Relaxed structures from a DFT study of Al on Ga's site next to Sn on In's site in InGaZnO4 (P2/m); Ga and Zn ordered in rows, on the In site with 6 O at 2.17 to 2.23 Å

They can include metastable forms, forms that only their symmetry keeps from distorting, and reference structures, such as a clean host or a free molecule. Many lattices were held, and may come from another functional. Learned potentials proposed many of the starting structures, and made any amorphous part.

A supercell with the defect (1 Al, 23 Ga, 23 In, 96 O, 1 Sn and 24 Zn atoms, charge +1), relaxed in r2SCAN:
168
Lattice="-6.6269 -7.6318 8.5523 -6.6422 7.5823 -8.6074 -3.3892 -9.5682 -8.6349" pbc="T T T"
O -9.957 -1.864 -14.877
Ga -8.365 -2.895 -14.741
O -13.34 -5.802 -12.827
O -6.714 -5.774 -12.803
O -8.351 -2.906 -12.783
O -9.9 -0.01 -12.842
O -10 -5.778 -12.688
O -11.646 -2.92 -12.711
O -8.308 2.725 -12.673
In -11.675 -4.839 -11.692
In -8.358 -4.832 -11.667
In -10.01 -1.974 -11.703
In -6.686 -1.968 -11.667
Sn -8.343 0.891 -11.696
O -11.708 -6.757 -10.682
O -6.714 -3.873 -10.653
O -8.373 -0.927 -10.684
O -10.006 -3.865 -10.558
O -6.774 1.8 -10.56
O -8.358 -6.737 -10.544
Zn -11.681 -6.739 -8.706
Zn -5.031 -6.729 -8.702
Zn -6.681 -3.879 -8.665
Zn -8.341 -1.015 -8.662
Ga -13.364 -9.61 -8.635
Ga -6.715 -9.59 -8.608
Ga -8.365 -6.734 -8.601
Ga -10.017 -3.881 -8.613
Ga -11.658 -1.025 -8.628
Ga -5.042 -1.001 -8.596
Ga -6.694 1.842 -8.569
Ga -8.324 4.698 -8.596
O -13.397 -7.722 -8.427
O -6.737 -7.699 -8.398
O -8.4 -4.848 -8.408
O -10.042 -1.994 -8.434
O -6.71 3.722 -8.425
O -9.977 -7.655 -8.304
O -11.625 -4.805 -8.311
O -4.979 -4.808 -8.269
O -6.643 -1.937 -8.31
O -8.291 0.912 -8.275
O -13.375 -9.615 -6.474
O -6.727 -9.602 -6.471
O -15.066 -6.791 -6.473
O -8.375 -6.746 -6.459
O -10.036 -3.889 -6.457
O -11.678 -1.037 -6.475
O -5.053 -1.006 -6.453
O -9.956 -9.556 -6.367
O -3.393 -3.861 -6.427
O -13.264 -3.848 -6.355
O -6.694 1.844 -6.441
O -8.335 4.696 -6.449
O -11.616 -6.702 -6.345
O -4.891 -6.708 -6.269
O -6.601 -3.833 -6.329
O -8.263 -0.978 -6.333
O -9.915 1.886 -6.338
O -4.944 4.783 -6.303
Ga -8.338 -10.524 -6.169
Ga -9.989 -7.669 -6.17
Al -3.335 -7.635 -6.171
Ga -11.643 -4.814 -6.166
Zn -11.667 -10.542 -6.111
Zn -5.011 -10.505 -6.092
Zn -13.334 -7.676 -6.136
Zn -6.652 -7.658 -6.093
Zn -8.326 -4.808 -6.069
Ga -4.985 -4.815 -6.133
Zn -9.979 -1.955 -6.059
Ga -6.647 -1.947 -6.126
Zn -3.347 -1.923 -6.055
Ga -8.301 0.91 -6.127
Zn -4.995 0.922 -6.028
Zn -6.64 3.777 -6.028
O -8.348 -10.532 -4.228
O -10.005 -7.672 -4.225
O -11.659 -4.824 -4.211
O -4.989 -4.801 -4.178
O -13.297 -1.971 -4.228
O -6.65 -1.944 -4.186
O -8.303 0.911 -4.188
O -9.993 -13.378 -4.132
O -11.648 -10.519 -4.125
O -6.649 -7.651 -4.104
O -13.366 -7.627 -4.118
O -8.302 -4.793 -4.087
O -9.953 -1.94 -4.083
O -3.317 -1.921 -4.069
O -11.596 0.911 -4.095
O -4.967 0.934 -4.055
In -11.67 -12.446 -3.127
In -8.353 -12.437 -3.104
In -9.997 -9.582 -3.106
In -6.684 -9.57 -3.099
In -11.642 -6.724 -3.106
In -8.329 -6.713 -3.09
In -5.013 -6.705 -3.097
In -13.293 -3.864 -3.104
In -9.976 -3.856 -3.078
In -6.662 -3.845 -3.064
In -3.346 -3.829 -3.061
In -11.628 -1.004 -3.085
In -8.308 -0.992 -3.062
In -1.677 -0.962 -3.057
In -9.958 1.86 -3.069
In -4.99 -0.983 -3.043
In -6.639 1.872 -3.043
In -3.323 1.886 -3.046
O -11.689 -14.367 -2.118
O -6.71 -11.484 -2.086
O -8.356 -8.63 -2.088
O -10.013 -5.776 -2.08
O -3.288 -5.811 -2.078
O -11.66 -2.925 -2.076
O -8.371 -14.347 -1.975
O -10.009 -11.488 -1.981
O -11.673 -8.622 -2.001
O -4.994 -8.595 -1.978
O -6.65 -5.757 -1.957
O -5.009 -2.911 -2.045
O -6.666 -0.047 -2.041
O -8.314 -2.897 -1.942
O -1.68 -2.889 -1.946
O -9.969 -0.043 -1.94
O -3.318 -0.02 -1.918
Zn -6.686 -11.466 -0.109
Zn -8.336 -8.613 -0.104
Zn -9.988 -5.753 -0.094
Zn -3.341 -5.747 -0.053
Zn -11.636 -2.894 -0.092
Zn -4.993 -2.885 -0.059
Zn -6.644 -0.028 -0.059
Ga -8.374 -14.347 -0.043
Ga -10.015 -11.489 -0.041
Ga -6.672 -5.755 -0.012
Ga -8.324 -2.897 0.002
O -10.052 -9.604 0.148
O -11.705 -6.746 0.123
O -8.395 -12.462 0.172
O -5.047 -6.723 0.168
O -6.706 -3.87 0.192
O -8.359 -1.011 0.204
O -1.7 -0.997 0.22
O -9.972 -15.273 0.334
O -6.622 -9.532 0.276
O -8.281 -6.677 0.282
O -9.936 -3.817 0.296
O -3.284 -3.815 0.294
O -11.592 -0.955 0.312
O -4.933 -0.946 0.315
O -6.683 -5.771 2.134
O -8.338 -2.912 2.145
O -8.263 -8.575 2.228
O -9.92 -5.719 2.231
O -4.913 -2.844 2.257
Ga -6.646 -9.54 2.434
Ga -8.298 -6.686 2.431
Ga -9.951 -3.829 2.44
Zn -8.321 -12.431 2.466
Zn -4.982 -6.686 2.534
Zn -6.629 -3.83 2.52
Ga -3.3 -3.811 2.475
O -8.303 -6.693 4.372
In -6.634 -5.732 5.493
O -6.663 -7.645 6.517
Zn -6.641 -7.62 8.488
